Relaxed structures: Pm-3n W(100) on Pm-3n Nb3Pt(100)

1 cell of W(100) on 1 of Nb3Pt(100), with [010] along [010]; the film is strained by +2.4% and +2.4% in the plane and −1.2% along its normal. The learned potential PET-MAD placed the film on the substrate, for up to three pairs of terminations. DFT then relaxed up to 6 Å on each side of the interface, with the rest of the substrate held and the rest of the film rigid, and the same atoms of each slab alone.

The interface (Nb15Pt5W20), relaxed in r2SCAN+rVV10:
40
Lattice="5.1591 0 0 0 5.1591 0 0 0 38.4" pbc="T T F"
Nb 5.145 2.563 7.364
Pt 5.155 5.148 8.462
Nb 2.571 1.307 8.571
Nb 2.576 3.851 8.565
Nb 0.001 2.571 9.79
Nb 1.292 5.154 11.027
Nb 3.872 5.157 11.032
Pt 2.583 2.578 11.085
Nb 0.005 2.58 12.379
Pt 0 0 13.628
Nb 2.58 1.29 13.628
Nb 2.58 3.869 13.628
Nb 0 2.58 14.944
Nb 1.287 0.001 16.218
Nb 3.869 0 16.216
Pt 2.578 2.58 16.198
Nb 5.156 2.581 17.504
Pt 5.155 0.001 18.777
Nb 2.576 1.305 18.83
Nb 2.576 3.857 18.83
W 5.155 2.581 20.069
W 1.279 0.002 21.334
W 3.871 0.002 21.333
W 2.574 2.581 21.305
W 5.153 2.581 22.547
W 5.153 0.002 23.79
W 2.573 1.295 23.798
W 2.573 3.868 23.798
W 5.153 2.582 25.059
W 1.283 0.002 26.279
W 3.864 0.001 26.277
W 2.572 2.583 26.279
W 5.15 2.582 27.581
W 5.152 0.006 28.721
W 2.57 1.306 28.712
W 2.57 3.865 28.713
W 5.146 2.588 30.209
W 1.272 0.011 31.008
W 3.866 0.01 31.009
W 2.576 2.591 31.091

The strained slab of Pm-3n W(100) alone (W20), relaxed in r2SCAN+rVV10:
20
Lattice="5.1591 0 0 0 5.1591 0 0 0 24" pbc="T T F"
W 5.14 2.583 6.551
W 2.561 2.583 7.563
W 1.273 0.003 7.713
W 3.852 0.003 7.712
W 5.141 2.583 8.903
W 2.561 1.298 10.112
W 2.561 3.867 10.112
W 5.141 0.003 10.159
W 5.141 2.583 11.439
W 1.271 0.003 12.622
W 3.852 0.003 12.621
W 2.561 2.584 12.623
W 5.139 2.583 13.925
W 5.14 0.007 15.065
W 2.559 1.308 15.055
W 2.559 3.866 15.057
W 5.134 2.59 16.553
W 1.26 0.012 17.352
W 3.855 0.012 17.353
W 2.565 2.592 17.435

The interface (Nb15Pt5W20), relaxed in r2SCAN+rVV10:
40
Lattice="5.1591 0 0 0 5.1591 0 0 0 38.4" pbc="T T F"
Nb 1.264 0.015 7.348
Nb 3.894 0.017 7.349
Pt 2.569 2.593 7.4
Nb 5.152 2.59 8.35
Pt 5.157 0.004 9.831
Nb 2.575 1.294 9.827
Nb 2.574 3.88 9.826
Nb 5.155 2.582 11.011
Nb 1.29 0 12.358
Nb 3.869 0 12.358
Pt 2.58 2.58 12.358
Nb 5.158 2.58 13.601
Pt 0 0.001 14.911
Nb 2.579 1.294 14.945
Nb 2.58 3.869 14.946
Nb 0.001 2.582 16.183
Pt 2.581 2.582 17.494
Nb 1.283 0.002 17.552
Nb 3.879 0.003 17.552
Nb 0.001 2.581 18.756
W 0.002 0.002 20.059
W 2.581 1.29 20.077
W 2.581 3.874 20.078
W 0.001 2.582 21.279
W 2.581 2.583 22.533
W 1.293 0.003 22.553
W 3.869 0.003 22.553
W 0.002 2.582 23.769
W 0.001 0.002 25.037
W 2.58 1.296 25.035
W 2.581 3.872 25.038
W 0 2.585 26.263
W 1.278 0.006 27.527
W 3.883 0.004 27.53
W 2.581 2.585 27.515
W 0 2.586 28.772
W 2.581 1.293 29.918
W 2.581 3.89 29.917
W 0.002 0.01 30.142
W 5.154 2.592 31.117

The strained slab of Pm-3n W(100) alone (W20), relaxed in r2SCAN+rVV10:
20
Lattice="5.1591 0 0 0 5.1591 0 0 0 24" pbc="T T F"
W 0.002 0.005 6.497
W 2.582 1.272 6.602
W 2.582 3.893 6.6
W 0.002 2.586 7.441
W 1.273 0.006 8.915
W 3.887 0.006 8.915
W 2.581 2.586 8.915
W 0.002 2.585 10.065
W 0.001 0.005 11.368
W 2.58 1.299 11.367
W 2.581 3.874 11.369
W 0 2.587 12.594
W 2.581 2.588 13.846
W 1.278 0.009 13.859
W 3.883 0.007 13.862
W 5.159 2.588 15.103
W 2.581 1.295 16.249
W 2.581 3.892 16.248
W 0.002 0.013 16.473
W 5.154 2.594 17.448

The interface (Nb15Pt5W20), relaxed in r2SCAN+rVV10:
40
Lattice="5.1591 0 0 0 5.1591 0 0 0 38.4" pbc="T T F"
Nb 5.145 2.563 7.042
Pt 5.155 5.148 8.14
Nb 2.571 1.307 8.25
Nb 2.576 3.851 8.244
Nb 0.001 2.571 9.468
Nb 1.292 5.154 10.706
Nb 3.872 5.157 10.71
Pt 2.583 2.578 10.764
Nb 0.005 2.58 12.058
Pt 0 0 13.307
Nb 2.58 1.29 13.307
Nb 2.58 3.869 13.307
Nb 0.001 2.579 14.641
Pt 2.581 2.578 15.895
Nb 1.294 5.158 15.854
Nb 3.866 5.158 15.853
Nb 0.001 2.578 17.269
Pt 0 5.158 18.308
Nb 2.58 1.312 18.515
Nb 2.58 3.844 18.515
W 5.158 2.577 20.135
W 1.277 5.157 20.663
W 3.881 5.157 20.663
W 2.578 2.577 21.385
W 5.158 1.311 22.877
W 5.158 3.843 22.877
W 2.579 5.156 22.957
W 2.578 2.577 24.022
W 5.157 2.577 25.35
W 1.292 5.156 25.348
W 3.867 5.157 25.351
W 2.58 2.575 26.576
W 0 1.299 27.843
W 0.002 3.854 27.84
W 2.581 5.157 27.828
W 2.582 2.575 29.085
W 1.288 5.157 30.231
W 3.886 5.156 30.23
W 0.006 2.577 30.455
W 2.587 2.57 31.43
